Relaxed structures: P-43m Cu3TaTe4(100) on F-43m GaAs(110)

2 cells of Cu3TaTe4(100) on 3 of GaAs(110), with [010] along [001]; the film is strained by +1.4% and −4.4% in the plane and +1.1% along its normal. The learned potential PET-MAD placed the film on the substrate, for up to three pairs of terminations. DFT then relaxed up to 6 Å on each side of the interface, with the rest of the substrate held and the rest of the film rigid, and the same atoms of each slab alone.

The interface (36 As, 24 Cu, 36 Ga, 8 Ta and 32 Te atoms), relaxed in r2SCAN+rVV10:
136
Lattice="0 5.6497 0 -11.9848 0 0 0 0 61.44" pbc="T T F"
As -7.998 1.229 6.84
As -4.003 1.229 6.84
As -0.008 1.229 6.84
Ga -9.995 2.421 7.509
Ga -6 2.421 7.509
Ga -2.005 2.421 7.509
Ga -7.991 0.015 8.993
Ga -3.996 0.015 8.993
Ga -0.001 0.015 8.993
As -9.99 4.246 9.093
As -5.995 4.246 9.093
As -2 4.246 9.093
As -7.991 1.387 11.059
As -3.996 1.387 11.059
As -0.001 1.387 11.059
Ga -9.987 2.811 11.091
Ga -5.992 2.811 11.091
Ga -1.998 2.811 11.091
Ga -7.99 0 13.072
Ga -3.995 0 13.072
Ga 0 0 13.072
As -9.987 4.237 13.072
As -5.992 4.237 13.072
As -1.997 4.237 13.072
As -7.99 1.412 15.07
As -3.995 1.412 15.07
As 0 1.412 15.07
Ga -9.987 2.825 15.07
Ga -5.992 2.825 15.07
Ga -1.997 2.825 15.07
Ga -7.99 0 17.067
Ga -3.995 0 17.067
Ga 0 0 17.067
As -9.987 4.237 17.067
As -5.992 4.237 17.067
As -1.997 4.237 17.067
As -7.99 1.412 19.065
As -3.995 1.412 19.065
As 0 1.412 19.065
Ga -9.987 2.825 19.065
Ga -5.992 2.825 19.065
Ga -1.997 2.825 19.065
Ga -7.99 0 21.062
Ga -3.995 0 21.062
Ga 0 0 21.062
As -9.987 4.237 21.062
As -5.992 4.237 21.062
As -1.997 4.237 21.062
As -7.99 1.412 23.06
As -3.995 1.412 23.06
As 0 1.412 23.06
Ga -9.987 2.825 23.06
Ga -5.992 2.825 23.06
Ga -1.997 2.825 23.06
Ga -11.971 5.636 25.044
Ga -3.997 5.627 25.033
Ga -7.997 0.004 25.053
As -9.978 4.215 25.084
As -6.002 4.226 25.055
As -1.992 4.217 25.076
As -11.96 1.443 27.039
As -4.021 1.416 27.029
As -7.984 1.421 27.071
Ga -2.009 2.797 27.097
Ga -5.997 2.872 27.107
Ga -9.966 2.877 27.169
Ga -4.088 5.281 28.642
Ga -11.906 5.307 28.651
Ga -7.99 5.267 28.697
As -2.001 4.16 29.149
As -6.006 4.003 29.301
As -9.98 4.053 29.355
Cu -1.948 3.289 31.301
Te -9.292 1.665 32.449
Te -3.428 1.636 32.459
Te -6.305 4.618 32.606
Te -0.22 4.609 32.571
Cu -1.861 0.285 34.049
Cu -7.875 0.299 34.128
Cu -10.785 3.033 34.063
Ta -7.832 3.109 34.091
Cu -4.848 3.107 34.085
Ta -1.835 3.096 34.062
Te -0.297 1.609 35.615
Te -9.425 4.569 35.646
Te -3.39 4.578 35.612
Te -6.272 1.62 35.651
Cu -7.831 3.108 37.056
Cu -1.839 3.108 37.056
Te -9.388 1.63 38.493
Te -3.396 1.63 38.493
Te -6.269 4.584 38.492
Te -0.277 4.584 38.492
Cu -7.832 0.28 40.047
Cu -1.839 0.28 40.047
Cu -10.826 3.107 40.045
Ta -7.828 3.106 40.045
Cu -4.833 3.107 40.045
Ta -1.835 3.106 40.045
Te -6.269 1.626 41.599
Te -0.277 1.626 41.599
Te -9.391 4.583 41.596
Te -3.399 4.583 41.596
Cu -7.831 3.108 43.032
Cu -1.839 3.108 43.032
Te -9.388 1.63 44.468
Te -3.396 1.63 44.468
Te -6.269 4.584 44.468
Te -0.277 4.584 44.468
Cu -7.832 0.28 46.022
Cu -1.839 0.28 46.022
Cu -10.826 3.107 46.021
Ta -7.828 3.106 46.021
Cu -4.833 3.107 46.021
Ta -1.835 3.106 46.021
Te -6.269 1.626 47.574
Te -0.277 1.626 47.574
Te -9.391 4.583 47.572
Te -3.399 4.583 47.572
Cu -7.831 3.108 49.007
Cu -1.839 3.108 49.007
Te -9.384 1.616 50.426
Te -3.396 1.618 50.434
Te -6.269 4.593 50.425
Te -0.275 4.588 50.434
Ta -7.825 3.103 51.95
Cu -7.829 0.277 51.991
Cu -1.84 0.273 52.01
Cu -10.847 3.056 51.986
Ta -1.832 3.1 52.007
Cu -4.799 3.156 51.986
Te -6.205 1.587 53.526
Te -9.446 4.617 53.527
Te -0.317 1.653 53.58
Te -3.343 4.539 53.59
Cu -7.83 3.097 54.593

The strained slab of P-43m Cu3TaTe4(100) alone (24 Cu, 8 Ta and 32 Te atoms), relaxed in r2SCAN+rVV10:
64
Lattice="0 5.6497 0 -11.9848 0 0 0 0 38.4" pbc="T T F"
Cu -1.836 3.092 7.661
Te -9.336 1.651 8.648
Te -6.318 4.53 8.648
Te -3.465 1.576 8.72
Te -0.206 4.607 8.72
Cu -7.827 0.266 10.222
Cu -1.836 0.266 10.241
Ta -7.828 3.091 10.228
Cu -10.79 3.04 10.255
Cu -4.864 3.143 10.255
Ta -1.836 3.091 10.283
Te -6.27 1.603 11.796
Te -0.278 1.6 11.807
Te -9.385 4.579 11.796
Te -3.393 4.583 11.808
Cu -7.828 3.09 13.225
Cu -1.836 3.09 13.225
Te -9.385 1.612 14.662
Te -3.392 1.612 14.662
Te -6.266 4.567 14.661
Te -0.274 4.567 14.661
Cu -7.828 0.262 16.216
Cu -1.836 0.262 16.216
Cu -10.822 3.09 16.215
Ta -7.824 3.088 16.215
Cu -4.83 3.09 16.215
Ta -1.832 3.088 16.215
Te -6.266 1.609 17.768
Te -0.274 1.609 17.768
Te -9.388 4.565 17.766
Te -3.395 4.565 17.766
Cu -7.828 3.09 19.201
Cu -1.836 3.09 19.201
Te -9.385 1.612 20.637
Te -3.392 1.612 20.637
Te -6.266 4.567 20.637
Te -0.274 4.567 20.637
Cu -7.828 0.262 22.191
Cu -1.836 0.262 22.191
Cu -10.822 3.09 22.19
Ta -7.824 3.088 22.19
Cu -4.83 3.09 22.19
Ta -1.832 3.088 22.19
Te -6.266 1.609 23.743
Te -0.274 1.609 23.743
Te -9.388 4.565 23.741
Te -3.395 4.565 23.741
Cu -7.828 3.09 25.176
Cu -1.836 3.09 25.176
Te -9.381 1.598 26.595
Te -3.393 1.601 26.603
Te -6.266 4.575 26.594
Te -0.272 4.57 26.604
Ta -7.821 3.085 28.119
Cu -7.826 0.26 28.16
Cu -1.837 0.255 28.179
Cu -10.843 3.039 28.155
Cu -4.796 3.139 28.155
Ta -1.829 3.082 28.176
Te -6.202 1.569 29.695
Te -0.314 1.635 29.749
Te -9.443 4.599 29.696
Te -3.34 4.521 29.759
Cu -7.827 3.08 30.762
